Relaxed structures: R-3m RbLuS2(10-14) on P4mm BaTiO3(110)

2 cells of RbLuS2(10-14) on 3 of BaTiO3(110), with [1-210] along [001]; the film is strained by +2.3% and −4.8% in the plane and +1.1% along its normal. The learned potential PET-MAD placed the film on the substrate, for up to three pairs of terminations. DFT then relaxed up to 6 Å on each side of the interface, with the rest of the substrate held and the rest of the film rigid, and the same atoms of each slab alone.

The interface (21 Ba, 14 Lu, 63 O, 14 Rb, 28 S and 21 Ti atoms), relaxed in r2SCAN+rVV10:
161
Lattice="4.0379 0 0 0 16.8694 0 0 0 53.76" pbc="T T F"
O 1.973 1.396 6.983
O 1.973 7.019 6.983
O 1.973 12.642 6.983
Ba 4.036 5.618 8.005
Ba 4.036 11.241 8.005
Ba 4.036 16.864 8.005
Ti 2.059 2.592 8.247
O 3.964 2.929 8.166
Ti 2.059 8.215 8.247
O 3.964 8.552 8.166
Ti 2.059 13.838 8.247
O 3.964 14.175 8.166
O 1.956 4.353 9.49
O 1.956 9.976 9.49
O 1.956 15.599 9.49
O 1.985 1.456 9.654
O 1.985 7.079 9.654
O 1.985 12.703 9.654
Ba 0.016 2.79 11.004
Ti 2.103 5.542 10.96
O 3.947 5.612 10.958
Ba 0.016 8.413 11.004
Ti 2.103 11.165 10.96
O 3.947 11.236 10.958
Ba 0.016 14.036 11.004
Ti 2.103 16.788 10.96
O 3.947 16.859 10.958
O 1.974 1.406 12.386
O 1.974 4.217 12.386
O 1.974 7.029 12.386
O 1.974 9.841 12.386
O 1.974 12.652 12.386
O 1.974 15.464 12.386
Ba 0.013 0 13.792
Ti 2.087 2.812 13.792
O 3.953 2.812 13.792
Ba 0.013 5.623 13.792
Ti 2.087 8.435 13.792
O 3.953 8.435 13.792
Ba 0.013 11.246 13.792
Ti 2.087 14.058 13.792
O 3.953 14.058 13.792
O 1.974 1.406 15.197
O 1.974 4.217 15.197
O 1.974 7.029 15.197
O 1.974 9.841 15.197
O 1.974 12.652 15.197
O 1.974 15.464 15.197
Ti 2.087 0 16.603
O 3.953 0 16.603
Ba 0.013 2.812 16.603
Ti 2.087 5.623 16.603
O 3.953 5.623 16.603
Ba 0.013 8.435 16.603
Ti 2.087 11.246 16.603
O 3.953 11.246 16.603
Ba 0.013 14.058 16.603
O 1.974 1.406 18.009
O 1.974 4.217 18.009
O 1.974 7.029 18.009
O 1.974 9.841 18.009
O 1.974 12.652 18.009
O 1.974 15.464 18.009
Ba 0.013 0 19.415
Ti 2.087 2.812 19.415
O 3.953 2.812 19.415
Ba 0.013 5.623 19.415
Ti 2.087 8.435 19.415
O 3.953 8.435 19.415
Ba 0.013 11.246 19.415
Ti 2.087 14.058 19.415
O 3.953 14.058 19.415
O 1.974 4.221 20.8
O 1.971 7.045 20.782
O 1.978 9.849 20.838
O 1.967 12.693 20.803
O 1.969 1.43 20.863
O 1.968 15.483 20.881
Ba 0.017 2.823 22.189
Ti 2.135 5.638 22.18
O 3.94 5.632 22.16
Ba 0.021 8.439 22.209
Ti 2.105 11.19 22.232
O 3.945 11.277 22.215
Ba 0.008 14.069 22.222
O 3.928 0.015 22.285
Ti 2.078 16.857 22.293
O 1.981 7.052 23.503
O 1.957 4.295 23.593
O 1.984 12.708 23.608
O 1.96 9.994 23.678
O 1.938 1.349 23.773
O 1.938 15.571 23.79
O 3.935 2.821 24.857
Ti 2.096 3.011 24.869
Ti 2.08 8.249 24.876
O 3.963 8.517 24.88
Ti 2.079 13.878 24.974
O 3.93 14.183 25.05
Ba 4.009 0.086 25.078
Ba 4.034 11.223 25.2
Ba 4.03 5.616 25.702
O 1.974 7.198 26.249
O 1.948 3.922 26.42
O 1.95 12.71 26.361
S 3.963 1.638 28.029
S 3.965 10.372 28.128
Lu 1.947 3.418 28.488
Lu 1.951 12.128 28.492
Rb 1.946 7.864 28.786
Rb 1.947 16.2 28.85
S 3.967 5.216 28.85
S 3.967 13.851 28.901
S 1.948 3.301 31.224
S 1.948 11.794 31.213
Lu 3.967 5.061 31.536
Rb 3.966 9.344 31.512
Rb 3.966 0.881 31.56
Lu 3.967 13.527 31.553
S 1.948 6.833 31.845
S 1.948 15.301 31.874
S 3.967 4.913 34.231
S 3.967 13.348 34.231
Rb 1.948 2.486 34.51
Lu 1.947 6.704 34.509
Rb 1.948 10.921 34.51
Lu 1.947 15.139 34.509
S 3.965 0.059 34.791
S 3.965 8.494 34.791
S 1.948 6.588 37.195
S 1.948 15.022 37.195
Rb 3.968 4.16 37.473
Lu 3.966 8.379 37.472
Rb 3.968 12.595 37.473
Lu 3.966 16.813 37.472
S 1.946 1.734 37.754
S 1.946 10.168 37.754
S 3.967 8.262 40.158
S 3.967 16.696 40.158
Lu 1.947 1.618 40.435
Rb 1.948 5.835 40.437
Lu 1.947 10.053 40.435
Rb 1.948 14.269 40.437
S 3.965 3.408 40.717
S 3.965 11.842 40.717
S 1.948 1.476 43.142
S 1.948 9.911 43.142
Lu 3.965 3.217 43.4
Lu 3.965 11.652 43.4
Rb 3.968 7.506 43.452
Rb 3.968 15.941 43.452
S 1.945 5.036 43.556
S 1.945 13.471 43.556
S 3.967 3.213 46.092
Lu 1.945 5.048 46.118
S 3.967 11.648 46.092
Lu 1.945 13.483 46.118
S 3.964 6.663 46.632
S 3.964 15.098 46.632
Rb 1.95 0.77 46.742
Rb 1.95 9.205 46.742

The strained slab of R-3m RbLuS2(10-14) alone (14 Lu, 14 Rb and 28 S atoms), relaxed in r2SCAN+rVV10:
56
Lattice="4.0379 0 0 0 16.8694 0 0 0 32" pbc="T T F"
Rb 1.946 7.6 6.727
Rb 1.949 16.035 6.728
S 3.965 1.717 6.845
S 3.965 10.151 6.846
Lu 1.945 3.334 7.36
S 3.964 5.149 7.383
Lu 1.946 11.769 7.361
S 3.966 13.582 7.383
S 1.945 3.329 9.909
S 1.946 11.764 9.909
Rb 3.963 0.843 10.04
Rb 3.964 9.278 10.041
Lu 3.964 5.135 10.078
Lu 3.964 13.569 10.078
S 1.945 6.861 10.332
S 1.945 15.296 10.332
S 3.965 4.939 12.755
S 3.965 13.374 12.755
Rb 1.946 2.512 13.034
Lu 1.944 6.73 13.032
Rb 1.946 10.947 13.034
Lu 1.944 15.165 13.032
S 3.962 0.086 13.314
S 3.962 8.52 13.314
S 1.946 6.614 15.718
S 1.946 15.048 15.718
Rb 3.965 4.186 15.997
Lu 3.963 8.405 15.995
Rb 3.965 12.621 15.997
Lu 3.963 16.839 15.995
S 1.943 1.76 16.277
S 1.943 10.194 16.277
S 3.965 8.288 18.681
S 3.965 16.722 18.681
Lu 1.944 1.644 18.958
Rb 1.946 5.861 18.96
Lu 1.944 10.079 18.958
Rb 1.946 14.295 18.96
S 3.962 3.434 19.24
S 3.962 11.868 19.24
S 1.945 1.502 21.665
S 1.945 9.937 21.665
Lu 3.962 3.243 21.923
Lu 3.962 11.678 21.923
Rb 3.966 7.532 21.975
Rb 3.966 15.967 21.975
S 1.943 5.062 22.079
S 1.943 13.497 22.079
S 3.964 3.239 24.616
Lu 1.942 5.074 24.641
S 3.964 11.674 24.616
Lu 1.942 13.509 24.641
S 3.961 6.689 25.155
S 3.961 15.124 25.155
Rb 1.947 0.796 25.265
Rb 1.947 9.231 25.265
